Relaxed structures: Pnma Ni2Si(101) on Ia-3 Dy2O3(110)

5 cells of Ni2Si(101) on 2 of Dy2O3(110), with [11-1] along [1-1-1]; the film is strained by +3.7% and −3.6% in the plane and +0.0% along its normal. The learned potential PET-MAD placed the film on the substrate, for up to three pairs of terminations. DFT then relaxed up to 6 Å on each side of the interface, with the rest of the substrate held and the rest of the film rigid, and the same atoms of each slab alone.

The interface (80 Dy, 120 Ni, 120 O and 60 Si atoms), relaxed in r2SCAN+rVV10:
380
Lattice="9.1537 0 0 3.0512 17.2604 0 0 0 43.2" pbc="T T F"
O 3.824 2.335 6.731
O 0.855 4.252 6.669
O 9.926 10.965 6.731
O 6.957 12.883 6.669
Dy 4.31 0.214 6.856
O 6.643 5.915 6.887
O 2.444 6.97 6.927
Dy 10.412 8.844 6.856
O 3.592 14.545 6.887
O 8.546 15.6 6.927
Dy 1.538 2.22 7.036
Dy 7.64 10.85 7.036
Dy 4.603 6.518 7.065
Dy 10.706 15.148 7.065
O 8.491 1.954 7.239
Dy 7.912 4.162 7.213
O 5.439 10.584 7.239
Dy 4.861 12.792 7.213
O 2.265 0.017 7.278
O 8.367 8.647 7.278
Dy 1.72 5.336 8.38
Dy 7.823 13.966 8.38
O 5.244 7.819 8.618
O 11.347 16.449 8.618
O 5.242 0.812 8.68
O 4.033 5.219 8.658
Dy 7.441 7.254 8.694
O 2.191 9.442 8.68
O 10.135 13.849 8.658
Dy 4.39 15.884 8.694
Dy 4.401 2.991 8.77
Dy 10.503 11.621 8.77
O 6.592 3.377 8.915
O 8.688 5.39 8.915
O 3.541 12.008 8.915
O 5.636 14.021 8.915
Dy 7.465 1.255 9.021
O 2.08 3.1 8.955
Dy 4.414 9.885 9.021
O 8.183 11.73 8.955
O 8.42 8.53 10.331
O 5.369 17.16 10.331
O 2.052 6.427 10.406
O 8.154 15.057 10.406
Dy 4.372 6.618 10.45
Dy 10.475 15.248 10.45
O 8.691 2.306 10.595
O 5.64 10.936 10.595
Dy 4.572 0 10.682
Dy 7.641 4.323 10.67
O 6.577 6.33 10.734
Dy 10.674 8.63 10.682
Dy 4.59 12.954 10.67
O 3.526 14.96 10.734
Dy 1.731 2.022 10.898
O 4.048 2.21 10.898
Dy 7.834 10.652 10.898
O 10.151 10.84 10.898
O 6.841 0.073 10.993
O 3.79 8.703 10.993
Dy 7.825 7.412 12.295
Dy 4.774 16.043 12.295
O 6.577 3.23 12.371
O 4.048 5.572 12.381
O 3.526 11.86 12.371
O 10.151 14.202 12.381
Dy 7.825 1.357 12.536
O 8.679 5.248 12.459
Dy 1.722 5.672 12.536
Dy 4.774 9.987 12.536
O 5.628 13.878 12.459
Dy 7.825 14.302 12.536
O 2.054 3.459 12.612
O 8.157 12.089 12.612
O 0.852 0.805 12.701
O 10.006 7.831 12.69
O 6.955 9.435 12.701
O 6.955 16.462 12.69
Dy 4.38 3.375 12.777
Dy 10.483 12.006 12.777
O 3.904 8.624 14.085
O 10.006 17.254 14.085
Dy 7.431 4.454 14.163
O 6.83 6.708 14.173
Dy 4.38 13.084 14.163
O 3.779 15.338 14.173
O 3.779 1.839 14.316
O 9.881 10.47 14.316
Dy 1.526 2.158 14.404
Dy 4.577 6.473 14.404
Dy 7.628 10.788 14.404
Dy 10.679 15.103 14.404
O 8.427 2.476 14.493
O 5.375 11.106 14.493
O 2.324 6.237 14.636
Dy 1.722 8.491 14.645
O 8.427 14.867 14.636
Dy 7.825 17.121 14.645
O 5.25 4.321 14.724
O 11.353 12.951 14.724
Dy 7.825 0.94 16.032
Dy 4.774 9.57 16.032
O 2.199 3.51 16.108
O 8.301 5.114 16.118
O 8.301 12.14 16.108
O 5.25 13.744 16.118
O 0.997 0.856 16.196
O 7.099 9.486 16.196
Dy 4.38 2.958 16.273
Dy 7.431 7.273 16.273
O 9.629 7.698 16.349
Dy 10.483 11.589 16.273
Dy 4.38 15.904 16.273
O 6.577 16.328 16.349
O 5.628 1.086 16.438
O 5.106 7.374 16.427
O 2.576 9.716 16.438
O 11.208 16.004 16.427
Dy 1.329 5.533 16.514
Dy 7.431 14.163 16.514
O 5.375 4.233 17.822
O 2.324 12.863 17.822
O 8.157 2.113 17.91
Dy 1.329 2.297 17.901
O 5.106 10.743 17.91
Dy 7.431 10.927 17.901
Dy 4.577 0 18.141
Dy 7.628 4.315 18.141
O 2.576 6.612 18.053
Dy 1.526 8.63 18.141
Dy 4.577 12.945 18.141
O 8.679 15.242 18.053
O 3.526 2.018 18.23
O 9.629 10.648 18.23
Dy 4.774 6.334 18.382
O 7.099 6.518 18.372
Dy 10.876 14.964 18.382
O 4.048 15.148 18.372
O 9.881 4.397 18.461
O 6.83 13.028 18.461
Dy 4.774 3.101 19.799
O 9.6 7.519 19.798
O 7.113 9.856 19.824
Dy 10.888 11.74 19.755
O 0.982 1.25 19.86
O 2.577 9.572 19.887
O 6.603 16.18 19.89
O 5.633 0.919 19.965
Dy 7.816 1.388 20.036
Dy 1.733 5.667 19.987
Dy 4.761 9.968 19.966
Dy 7.832 14.301 20.023
O 3.897 5.114 20.133
O 5.108 7.771 20.082
O 11.226 16.418 20.052
O 6.957 3.557 20.201
Dy 7.408 7.662 20.241
O 3.925 12.164 20.19
O 10.001 13.766 20.154
Dy 4.391 16.33 20.225
O 0.862 4.325 21.585
Dy 10.462 8.735 21.561
O 9.862 11.025 21.586
Dy 4.426 0.128 21.711
O 3.772 2.316 21.663
O 7.039 12.938 21.668
O 6.834 6.208 21.848
Dy 7.66 10.76 21.784
O 3.796 14.794 21.805
Dy 1.512 2.171 21.869
Dy 4.552 6.417 21.926
O 2.31 6.794 21.91
Dy 10.687 15.156 21.862
O 5.44 10.559 22.015
O 8.452 15.393 22.009
O 8.389 2.017 22.14
O 2.215 0.024 22.213
Dy 7.814 4.237 22.225
O 8.279 8.642 22.223
Dy 4.791 12.784 22.166
O 3.901 4.879 23.232
O 2.366 9.468 23.251
O 11.379 16.669 23.32
Dy 1.756 5.246 23.414
O 10.258 13.661 23.494
Dy 8.017 13.85 23.518
Dy 4.234 16.054 23.61
O 5.394 0.834 23.689
Dy 7.426 7.316 23.738
O 5.222 7.675 23.708
Dy 4.387 9.709 23.711
Dy 10.615 11.425 23.671
O 5.728 14.233 23.726
Dy 4.273 2.879 23.797
O 3.648 11.859 23.827
O 1.906 2.898 23.913
O 6.543 3.46 23.873
O 8.76 5.593 23.902
O 8.253 11.533 23.88
Dy 7.491 1.307 24.022
Ni 10.804 14.288 25.229
Si 5.676 14.226 25.394
Si 7.906 11.099 25.473
Ni 5.343 0.531 25.715
Ni 6.221 4.133 25.653
Ni 4.788 7.668 25.674
Ni 1.557 2.222 25.751
Ni 3.482 11.342 25.777
Ni 9.236 5.703 25.922
Si 9.913 7.995 26.022
Si 3.177 0.606 26.12
Ni 8.385 3.198 26.214
Ni 7.96 9.002 26.184
Ni 5.716 10.163 26.201
Si 2.034 4.431 26.288
Ni 7.236 15.606 26.274
Si 9.48 15.756 26.338
Ni 4.873 16.082 26.271
Si 4.529 5.481 26.419
Ni 6.759 6.492 26.38
Ni 6.63 12.607 26.444
Ni 3.771 13.755 26.441
Ni 2.487 6.661 26.466
Ni 10.084 10.293 26.474
Ni 11.609 16.458 26.527
Ni 3.875 3.111 26.612
Si 3.3 9.145 26.556
Si 10.926 12.497 26.625
Ni 8.829 13.487 26.607
Si 6.173 2.279 26.895
Si 8.827 1.349 27.29
Si 6.239 8.352 27.495
Si 4.87 11.818 27.535
Si 7.686 4.92 27.571
Ni 6.672 0.286 27.906
Ni 1.77 0.654 27.902
Ni 8.567 7.318 27.881
Ni 9.826 3.971 27.972
Ni 7.291 10.817 27.962
Ni 5.856 14.317 28.004
Ni 10.785 14.359 28.03
Si 3.695 15.291 28.01
Ni 4.296 1.313 28.14
Ni 5.546 4.157 28.134
Ni 4.211 7.421 28.105
Ni 2.848 10.858 28.13
Ni 1.789 8.402 28.177
Ni 3.116 4.942 28.297
Ni 9.636 11.869 28.364
Ni 8.461 15.264 28.364
Si 6.578 16.453 28.443
Si 2.504 2.713 28.544
Si 1.239 6.164 28.475
Si 9.07 9.591 28.483
Si 7.759 13.072 28.576
Ni 7.64 2.858 28.692
Ni 5.079 9.848 28.753
Ni 6.417 6.438 28.879
Ni 3.789 13.206 28.917
Ni 11.857 16.959 28.985
Ni 0.593 1.971 29.645
Ni 7.242 8.796 29.586
Ni 5.952 12.214 29.601
Si 5.748 2.145 29.733
Ni 8.55 5.385 29.674
Si 3.257 9.049 29.82
Ni 4.876 15.822 29.805
Si 4.577 5.652 29.91
Si 11.136 12.496 29.923
Si 9.993 15.999 29.859
Ni 3.958 3.417 30.148
Ni 2.679 6.851 30.126
Ni 10.548 10.266 30.118
Ni 8.143 17.211 30.095
Ni 2.768 0.911 30.199
Ni 1.531 4.311 30.24
Ni 9.435 7.774 30.207
Ni 9.352 13.778 30.153
Ni 8.129 11.183 30.276
Ni 6.941 14.629 30.27
Ni 6.334 4.32 30.543
Ni 2.61 14.74 30.526
Ni 7.464 0.964 30.588
Ni 5.054 7.846 30.561
Ni 3.798 11.218 30.557
Si 8.502 3.393 30.825
Si 6.025 10.269 30.807
Si 4.843 13.752 30.842
Si 0.637 0.041 30.94
Si 7.326 6.874 30.874
Si 2.273 2.651 31.614
Si 10.207 6.103 31.614
Si 8.986 9.555 31.614
Si 7.766 13.008 31.614
Si 6.545 16.46 31.614
Ni 4.453 1.676 31.877
Ni 3.233 5.128 31.877
Ni 2.012 8.58 31.877
Ni 9.946 12.032 31.877
Ni 8.725 15.484 31.877
Ni 9.277 1.736 32.225
Ni 8.057 5.189 32.225
Ni 6.836 8.641 32.225
Ni 5.616 12.093 32.225
Ni 4.395 15.545 32.225
Ni 6.902 2.642 32.306
Ni 5.681 6.094 32.306
Ni 4.461 9.546 32.306
Ni 3.24 12.998 32.306
Ni 11.173 16.45 32.306
Si 6.239 0.409 32.502
Si 5.018 3.861 32.502
Si 3.798 7.313 32.502
Si 2.577 10.765 32.502
Si 10.511 14.217 32.502
Ni 2.282 0.666 32.803
Ni 1.062 4.118 32.803
Ni 8.995 7.571 32.803
Ni 7.774 11.023 32.803
Ni 6.554 14.475 32.803
Ni 3.208 3.109 33.649
Ni 1.988 6.561 33.649
Ni 9.921 10.013 33.649
Ni 8.7 13.465 33.649
Ni 7.48 16.917 33.649
Si 8.377 3.319 33.979
Si 7.157 6.771 33.979
Si 5.936 10.223 33.979
Si 4.716 13.675 33.979
Si 3.496 17.127 33.979
Ni 7.716 1.077 34.13
Ni 6.496 4.529 34.13
Ni 5.275 7.981 34.13
Ni 4.054 11.433 34.13
Ni 2.834 14.885 34.13
Ni 5.365 2.026 34.194
Ni 4.145 5.479 34.194
Ni 2.924 8.931 34.194
Ni 10.857 12.383 34.194
Ni 9.637 15.835 34.194
Ni 1.07 2.081 34.453
Ni 9.003 5.533 34.453
Ni 7.782 8.985 34.453
Ni 6.562 12.437 34.453
Ni 5.341 15.889 34.453
Si 3.223 1.135 34.919
Si 2.002 4.587 34.919
Si 9.936 8.039 34.919
Si 8.715 11.491 34.919
Si 7.495 14.943 34.919
Si 6.208 0.412 35.789
Si 4.987 3.864 35.789
Si 3.767 7.316 35.789
Si 2.546 10.768 35.789
Si 10.479 14.221 35.789
Ni 7.036 2.781 35.898
Ni 5.816 6.233 35.898
Ni 4.595 9.685 35.898
Ni 3.375 13.137 35.898
Ni 11.308 16.589 35.898
Ni 1.467 0.255 36.153
Ni 2.59 2.873 36.227
Ni 9.4 3.707 36.153
Ni 1.369 6.325 36.227
Ni 8.18 7.159 36.153
Ni 9.302 9.777 36.227
Ni 6.959 10.611 36.153
Ni 8.082 13.229 36.227
Ni 5.739 14.063 36.153
Ni 6.861 16.681 36.227
Si 8.842 1.528 36.327
Si 7.621 4.98 36.327
Si 6.401 8.432 36.327
Si 5.18 11.884 36.327
Si 3.96 15.336 36.327
Ni 4.697 1.78 36.57
Ni 3.476 5.232 36.57
Ni 2.256 8.684 36.57
Ni 10.189 12.136 36.57
Ni 8.968 15.588 36.57

The strained slab of Pnma Ni2Si(101) alone (120 Ni and 60 Si atoms), relaxed in r2SCAN+rVV10:
180
Lattice="9.1537 0 0 3.0512 17.2604 0 0 0 24" pbc="T T F"
Ni 7.239 0.837 6.625
Ni 6.019 4.289 6.625
Ni 4.798 7.741 6.625
Ni 3.578 11.193 6.625
Ni 11.511 14.645 6.625
Si 3.105 1.077 6.82
Si 1.884 4.529 6.82
Si 9.818 7.981 6.82
Si 8.597 11.433 6.82
Si 7.377 14.885 6.82
Ni 1.328 2.348 7.037
Ni 8.121 3.175 6.982
Ni 9.261 5.8 7.037
Ni 6.901 6.627 6.982
Ni 8.041 9.252 7.037
Ni 5.68 10.079 6.982
Ni 6.82 12.704 7.037
Ni 4.46 13.532 6.982
Ni 5.6 16.156 7.037
Ni 3.239 16.984 6.982
Ni 3.655 3.259 7.317
Ni 2.434 6.711 7.317
Ni 10.367 10.164 7.317
Ni 9.147 13.616 7.317
Ni 7.926 17.068 7.317
Si 5.726 2.203 7.361
Si 4.505 5.655 7.361
Si 3.285 9.108 7.361
Si 11.218 12.56 7.361
Si 9.997 16.012 7.361
Si 8.711 1.467 8.28
Si 7.491 4.919 8.28
Si 6.27 8.371 8.28
Si 5.05 11.823 8.28
Si 3.829 15.275 8.28
Ni 1.756 0.54 8.715
Ni 9.689 3.992 8.715
Ni 8.468 7.444 8.715
Ni 7.248 10.896 8.715
Ni 6.027 14.348 8.715
Ni 6.582 0.581 8.994
Ni 4.218 1.516 9.044
Ni 5.361 4.033 8.994
Ni 2.998 4.968 9.044
Ni 4.141 7.485 8.994
Ni 1.777 8.42 9.044
Ni 2.92 10.937 8.994
Ni 9.71 11.872 9.044
Ni 10.854 14.389 8.994
Ni 8.49 15.324 9.044
Si 2.347 2.734 9.271
Si 1.126 6.186 9.271
Si 9.059 9.638 9.271
Si 7.839 13.09 9.271
Si 6.619 16.543 9.271
Ni 7.535 2.963 9.573
Ni 6.314 6.415 9.573
Ni 5.094 9.867 9.573
Ni 3.873 13.319 9.573
Ni 11.807 16.771 9.573
Ni 0.505 1.924 10.399
Ni 8.439 5.376 10.399
Ni 7.218 8.829 10.399
Ni 5.998 12.28 10.399
Ni 4.777 15.733 10.399
Si 5.699 2.186 10.66
Si 4.479 5.638 10.66
Si 3.258 9.09 10.66
Si 11.192 12.542 10.66
Si 9.971 15.994 10.66
Ni 3.829 3.405 10.912
Ni 2.608 6.857 10.912
Ni 10.541 10.309 10.912
Ni 9.321 13.761 10.912
Ni 8.1 17.213 10.912
Ni 2.655 0.851 11.006
Ni 1.435 4.303 11.006
Ni 9.368 7.755 11.006
Ni 8.148 11.207 11.006
Ni 6.927 14.659 11.006
Ni 7.471 0.917 11.338
Ni 6.251 4.369 11.338
Ni 5.03 7.821 11.338
Ni 3.81 11.273 11.338
Ni 11.743 14.725 11.338
Si 8.463 3.403 11.609
Si 7.243 6.855 11.609
Si 6.022 10.307 11.609
Si 4.802 13.759 11.609
Si 3.581 17.212 11.609
Si 2.216 2.646 12.38
Si 10.149 6.098 12.38
Si 8.929 9.55 12.38
Si 7.708 13.002 12.38
Si 6.488 16.454 12.38
Ni 4.396 1.67 12.644
Ni 3.176 5.122 12.644
Ni 1.955 8.574 12.644
Ni 9.888 12.027 12.644
Ni 8.668 15.479 12.644
Ni 9.22 1.731 12.991
Ni 8 5.183 12.991
Ni 6.779 8.635 12.991
Ni 5.559 12.087 12.991
Ni 4.338 15.539 12.991
Ni 6.845 2.636 13.072
Ni 5.624 6.088 13.072
Ni 4.404 9.54 13.072
Ni 3.183 12.992 13.072
Ni 11.116 16.444 13.072
Si 6.182 0.403 13.269
Si 4.961 3.855 13.269
Si 3.741 7.307 13.269
Si 2.52 10.759 13.269
Si 10.453 14.211 13.269
Ni 2.225 0.661 13.569
Ni 1.004 4.113 13.569
Ni 8.938 7.565 13.569
Ni 7.717 11.017 13.569
Ni 6.497 14.469 13.569
Ni 3.151 3.103 14.415
Ni 1.931 6.555 14.415
Ni 9.864 10.007 14.415
Ni 8.643 13.459 14.415
Ni 7.423 16.912 14.415
Si 8.32 3.313 14.746
Si 7.1 6.765 14.746
Si 5.879 10.217 14.746
Si 4.659 13.669 14.746
Si 3.438 17.121 14.746
Ni 7.659 1.071 14.896
Ni 6.438 4.523 14.896
Ni 5.218 7.975 14.896
Ni 3.997 11.427 14.896
Ni 2.777 14.879 14.896
Ni 5.308 2.021 14.96
Ni 4.088 5.473 14.96
Ni 2.867 8.925 14.96
Ni 10.8 12.377 14.96
Ni 9.58 15.829 14.96
Ni 1.013 2.075 15.219
Ni 8.946 5.527 15.219
Ni 7.725 8.979 15.219
Ni 6.505 12.431 15.219
Ni 5.284 15.883 15.219
Si 3.166 1.129 15.686
Si 1.945 4.581 15.686
Si 9.879 8.033 15.686
Si 8.658 11.485 15.686
Si 7.438 14.937 15.686
Si 6.151 0.406 16.556
Si 4.93 3.859 16.556
Si 3.71 7.311 16.556
Si 2.489 10.763 16.556
Si 10.422 14.215 16.556
Ni 6.979 2.775 16.664
Ni 5.759 6.227 16.664
Ni 4.538 9.679 16.664
Ni 3.318 13.132 16.664
Ni 11.251 16.584 16.664
Ni 1.41 0.249 16.919
Ni 9.343 3.701 16.919
Ni 8.123 7.153 16.919
Ni 6.902 10.605 16.919
Ni 5.681 14.057 16.919
Ni 2.533 2.867 16.993
Ni 1.312 6.319 16.993
Ni 9.245 9.771 16.993
Ni 8.025 13.223 16.993
Ni 6.804 16.676 16.993
Si 8.785 1.522 17.093
Si 7.564 4.974 17.093
Si 6.344 8.426 17.093
Si 5.123 11.878 17.093
Si 3.903 15.33 17.093
Ni 4.639 1.774 17.336
Ni 3.419 5.226 17.336
Ni 2.198 8.678 17.336
Ni 10.132 12.131 17.336
Ni 8.911 15.583 17.336

The interface (80 Dy, 120 Ni, 120 O and 60 Si atoms), relaxed in r2SCAN+rVV10:
380
Lattice="9.1537 0 0 3.0512 17.2604 0 0 0 43.2" pbc="T T F"
O 5.145 0.819 6.539
O 5.414 7.994 6.55
O 2.094 9.449 6.539
O 11.516 16.624 6.55
Dy 1.732 5.115 6.582
O 3.921 5.131 6.622
Dy 7.834 13.746 6.582
O 10.023 13.761 6.622
O 8.72 5.513 6.747
O 5.668 14.143 6.747
Dy 4.372 2.923 6.784
Dy 7.404 7.255 6.801
Dy 10.474 11.553 6.784
Dy 4.353 15.885 6.801
O 2.042 3.065 6.871
O 6.482 3.267 6.935
O 8.145 11.695 6.871
O 3.431 11.897 6.935
Dy 7.298 1.181 6.961
Dy 4.247 9.812 6.961
Dy 4.388 6.594 8.165
O 8.396 8.537 8.169
Dy 10.49 15.224 8.165
O 5.345 17.167 8.169
O 2.034 6.392 8.295
O 8.136 15.023 8.295
Dy 7.659 4.277 8.419
Dy 4.607 12.907 8.419
O 8.664 2.267 8.453
Dy 10.652 8.612 8.485
O 5.612 10.897 8.453
Dy 7.601 17.242 8.485
O 6.594 6.322 8.573
O 3.543 14.952 8.573
O 6.784 0.093 8.82
Dy 1.683 2.012 8.772
O 4.015 2.174 8.811
O 3.733 8.723 8.82
Dy 7.786 10.642 8.772
O 10.118 10.804 8.811
O 6.587 3.245 10.234
O 4.064 5.603 10.211
Dy 7.825 7.393 10.186
O 3.535 11.875 10.234
O 10.166 14.234 10.211
Dy 4.774 16.023 10.186
O 8.679 5.253 10.317
O 5.628 13.883 10.317
Dy 7.806 1.363 10.397
Dy 1.725 5.671 10.413
Dy 4.755 9.993 10.397
Dy 7.827 14.301 10.413
O 2.048 3.466 10.483
O 8.15 12.096 10.483
O 0.847 0.788 10.573
Dy 4.392 3.39 10.635
O 9.987 7.826 10.556
O 6.949 9.418 10.573
Dy 10.495 12.021 10.635
O 6.936 16.456 10.556
O 3.904 8.624 11.948
O 10.006 17.254 11.948
Dy 7.431 4.454 12.027
O 6.83 6.708 12.037
Dy 4.38 13.084 12.027
O 3.779 15.338 12.037
O 3.779 1.839 12.179
O 9.881 10.47 12.179
Dy 1.526 2.158 12.268
Dy 4.577 6.473 12.268
Dy 7.628 10.788 12.268
Dy 10.679 15.103 12.268
O 8.427 2.476 12.356
O 5.375 11.106 12.356
O 2.324 6.237 12.499
Dy 1.722 8.491 12.508
O 8.427 14.867 12.499
Dy 7.825 17.121 12.508
O 5.25 4.321 12.588
O 11.353 12.951 12.588
Dy 7.825 0.94 13.895
Dy 4.774 9.57 13.895
O 2.199 3.51 13.971
O 8.301 5.114 13.982
O 8.301 12.14 13.971
O 5.25 13.744 13.982
O 0.997 0.856 14.06
Dy 4.38 2.958 14.136
Dy 7.431 7.273 14.136
O 7.099 9.486 14.06
Dy 10.483 11.589 14.136
Dy 4.38 15.904 14.136
O 9.629 7.698 14.213
O 6.577 16.328 14.213
O 5.628 1.086 14.301
O 5.106 7.374 14.291
O 2.576 9.716 14.301
O 11.208 16.004 14.291
Dy 1.329 5.533 14.377
Dy 7.431 14.163 14.377
O 5.375 4.233 15.685
O 2.324 12.863 15.685
O 8.157 2.113 15.774
Dy 1.329 2.297 15.764
O 5.106 10.743 15.774
Dy 7.431 10.927 15.764
O 2.576 6.612 15.916
O 8.679 15.242 15.916
Dy 4.577 0 16.005
Dy 7.628 4.315 16.005
Dy 1.526 8.63 16.005
Dy 4.577 12.945 16.005
O 3.526 2.018 16.093
O 9.629 10.648 16.093
Dy 4.774 6.334 16.245
O 7.099 6.518 16.236
Dy 10.876 14.964 16.245
O 4.048 15.148 16.236
O 9.881 4.397 16.324
O 6.83 13.028 16.324
Dy 4.774 3.097 17.632
Dy 10.876 11.727 17.632
O 0.997 1.256 17.719
O 9.629 7.545 17.708
O 7.099 9.887 17.719
O 6.577 16.175 17.708
O 5.628 0.932 17.797
O 2.576 9.563 17.797
Dy 7.825 1.357 17.873
Dy 1.722 5.672 17.873
O 5.106 7.774 17.95
Dy 4.774 9.987 17.873
Dy 7.825 14.302 17.873
O 11.208 16.404 17.95
O 6.955 3.516 18.028
O 3.904 5.12 18.038
O 3.904 12.146 18.028
O 10.006 13.75 18.038
Dy 7.431 7.691 18.114
Dy 4.38 16.321 18.114
O 0.906 4.257 19.426
O 6.964 12.899 19.413
Dy 4.374 0.128 19.531
Dy 10.447 8.757 19.528
O 9.863 11.01 19.511
O 3.819 2.402 19.571
O 6.824 6.155 19.672
Dy 4.571 6.455 19.725
O 3.78 14.819 19.661
Dy 10.675 15.129 19.699
Dy 1.539 2.106 19.782
O 2.317 6.792 19.824
Dy 7.605 10.737 19.78
O 8.399 15.43 19.796
Dy 7.864 4.172 19.93
Dy 4.776 12.84 19.924
O 8.457 1.834 20.021
O 8.284 8.596 20.032
O 5.356 10.527 19.951
O 5.255 17.247 20.048
O 10.066 13.749 21.295
Dy 7.773 13.88 21.34
Dy 1.729 5.207 21.377
O 6.633 3.298 21.475
O 4.028 5.14 21.492
O 5.142 7.854 21.473
O 3.482 12.017 21.488
O 11.304 16.351 21.498
O 5.188 0.744 21.592
Dy 4.46 2.961 21.643
O 1.998 9.47 21.629
Dy 10.46 11.641 21.572
Dy 7.377 7.22 21.68
Dy 4.381 15.947 21.704
O 8.667 5.313 21.806
Dy 4.264 9.884 21.789
O 5.546 14.033 21.782
Dy 7.379 1.107 21.926
O 2.137 3.012 21.928
O 8.217 11.685 21.867
O 2.447 0.139 22.988
O 2.068 6.556 23.018
O 8.32 8.788 22.952
O 8.2 15.112 23.041
Dy 4.299 6.669 23.133
O 5.526 11.031 23.073
Dy 10.487 14.893 23.112
O 6.34 5.988 23.202
Dy 7.463 4.192 23.33
Dy 4.375 12.954 23.334
O 8.564 2.108 23.497
Dy 10.409 8.396 23.486
Dy 7.602 17.044 23.545
O 3.514 15.029 23.621
Dy 1.527 1.91 23.725
Dy 7.49 10.658 23.657
O 11.173 12.652 23.698
O 5.586 2.59 23.769
O 3.568 8.915 23.86
O 9.987 16.984 23.867
Si 5.619 2.401 25.403
Si 11.08 12.601 25.359
Si 3.391 9.257 25.486
Si 10.052 16.512 25.465
Ni 3.243 15.455 25.559
Ni 8.146 1.701 25.666
Ni 6.791 5.05 26.027
Si 4.607 5.863 25.961
Ni 5.617 8.371 25.997
Ni 4.313 11.843 25.95
Ni 6.707 12.777 26.139
Ni 5.601 16.325 26.147
Ni 3.653 1.556 26.241
Ni 9.259 5.949 26.216
Si 7.516 7.24 26.219
Ni 8.013 9.424 26.237
Ni 9.124 11.84 26.158
Ni 8.02 15.551 26.175
Ni 2.526 5.015 26.252
Ni 10.453 8.492 26.286
Si 4.939 14.093 26.335
Si 0.746 0.333 26.391
Ni 1.341 2.543 26.362
Si 8.688 3.811 26.383
Si 6.165 10.619 26.425
Ni 10.188 14.405 26.425
Ni 2.204 10.794 26.613
Ni 5.881 0.625 26.725
Ni 4.701 3.849 26.787
Ni 3.484 7.484 26.878
Ni 3.045 13.291 27.376
Ni 6.835 2.904 27.484
Si 8.33 13.579 27.471
Ni 11.079 16.76 27.451
Ni 4.343 9.841 27.555
Si 1.595 6.637 27.728
Si 9.515 10.098 27.737
Si 7.071 16.984 27.686
Si 2.859 3.196 27.817
Ni 5.774 6.539 27.771
Ni 6.439 14.726 27.951
Ni 2.175 0.941 28.116
Ni 0.991 4.424 28.112
Ni 8.859 7.844 28.056
Ni 7.646 11.352 28.064
Ni 4.001 15.61 28.084
Ni 8.922 1.81 28.154
Ni 7.807 5.284 28.239
Ni 6.554 8.883 28.232
Ni 5.226 12.242 28.224
Ni 3.495 5.436 28.538
Ni 10.056 12.343 28.506
Ni 8.868 15.739 28.533
Ni 4.631 1.902 28.583
Ni 2.172 8.887 28.612
Si 10.994 14.725 28.607
Si 3.08 11.341 28.669
Si 6.828 0.938 28.772
Si 5.677 4.423 28.77
Si 4.438 7.95 28.892
Si 0.619 0.162 29.549
Si 4.941 14.07 29.544
Si 8.57 3.628 29.571
Si 7.337 7.128 29.573
Si 6.127 10.632 29.587
Ni 7.145 13.104 29.733
Ni 5.902 16.453 29.748
Ni 1.606 2.68 29.803
Ni 9.571 6.184 29.8
Ni 8.366 9.635 29.791
Ni 2.803 13.161 30.085
Ni 10.73 16.52 30.112
Ni 6.456 2.763 30.153
Ni 4.061 3.679 30.249
Ni 5.234 6.219 30.215
Ni 4.003 9.784 30.169
Ni 5.291 0.218 30.291
Ni 2.832 7.126 30.275
Ni 10.765 10.635 30.279
Ni 9.577 14.058 30.273
Si 2.168 4.873 30.442
Si 3.385 1.403 30.475
Si 10.101 8.348 30.491
Si 8.87 11.814 30.458
Si 7.676 15.234 30.478
Ni 8.583 1.653 30.754
Ni 7.379 5.134 30.77
Ni 6.14 8.629 30.762
Ni 4.935 12.105 30.785
Ni 3.715 15.491 30.772
Ni 1.567 0.639 31.622
Ni 9.5 4.091 31.622
Ni 8.279 7.543 31.622
Ni 7.059 10.995 31.622
Ni 5.838 14.447 31.622
Si 6.766 0.904 31.905
Si 5.545 4.357 31.905
Si 4.325 7.809 31.905
Si 3.104 11.261 31.905
Si 11.038 14.713 31.905
Ni 4.891 2.115 32.083
Ni 2.5 3.002 32.136
Ni 3.671 5.568 32.083
Ni 1.279 6.454 32.136
Ni 2.45 9.02 32.083
Ni 9.213 9.906 32.136
Ni 10.383 12.472 32.083
Ni 7.992 13.358 32.136
Ni 9.163 15.924 32.083
Ni 6.772 16.81 32.136
Ni 7.302 3.085 32.547
Ni 6.081 6.537 32.547
Ni 4.861 9.989 32.547
Ni 3.64 13.441 32.547
Ni 11.574 16.893 32.547
Si 9.52 2.119 32.821
Si 8.299 5.571 32.821
Si 7.079 9.024 32.821
Si 5.858 12.476 32.821
Si 4.638 15.928 32.821
Si 3.246 1.321 33.498
Si 2.026 4.774 33.498
Si 9.959 8.226 33.498
Si 8.738 11.678 33.498
Si 7.518 15.13 33.498
Ni 5.457 0.374 33.796
Ni 4.237 3.826 33.796
Ni 3.017 7.278 33.796
Ni 10.95 10.73 33.796
Ni 9.729 14.182 33.796
Ni 1.097 0.438 34.179
Ni 9.03 3.89 34.179
Ni 7.81 7.342 34.179
Ni 6.589 10.794 34.179
Ni 5.369 14.246 34.179
Ni 7.92 1.387 34.303
Ni 6.699 4.839 34.303
Ni 5.479 8.291 34.303
Ni 4.258 11.744 34.303
Ni 3.038 15.196 34.303
Si 6.069 2.602 34.639
Si 4.848 6.054 34.639
Si 3.628 9.506 34.639
Si 2.407 12.958 34.639
Si 10.341 16.41 34.639
Ni 2.015 2.786 34.666
Ni 9.948 6.238 34.666
Ni 8.728 9.69 34.666
Ni 7.507 13.142 34.666
Ni 6.287 16.594 34.666
Ni 4.183 1.788 35.545
Ni 2.962 5.24 35.545
Ni 1.742 8.692 35.545
Ni 9.675 12.144 35.545
Ni 8.455 15.596 35.545
Si 9.403 2.046 36.037
Si 8.182 5.498 36.037
Si 6.962 8.95 36.037
Si 5.741 12.403 36.037
Si 4.521 15.855 36.037
Ni 6.339 0.696 36.101
Ni 7.597 3.312 36.126
Ni 5.119 4.148 36.101
Ni 6.377 6.765 36.126
Ni 3.898 7.6 36.101
Ni 5.156 10.217 36.126
Ni 2.677 11.052 36.101
Ni 3.935 13.669 36.126
Ni 10.611 14.504 36.101
Ni 11.869 17.121 36.126
Ni 2.127 0.807 36.406
Ni 0.906 4.259 36.406
Ni 8.839 7.711 36.406
Ni 7.619 11.163 36.406
Ni 6.398 14.615 36.406
Si 3.024 3.29 36.703
Si 1.803 6.742 36.703
Si 9.736 10.194 36.703
Si 8.516 13.646 36.703
Si 7.295 17.098 36.703
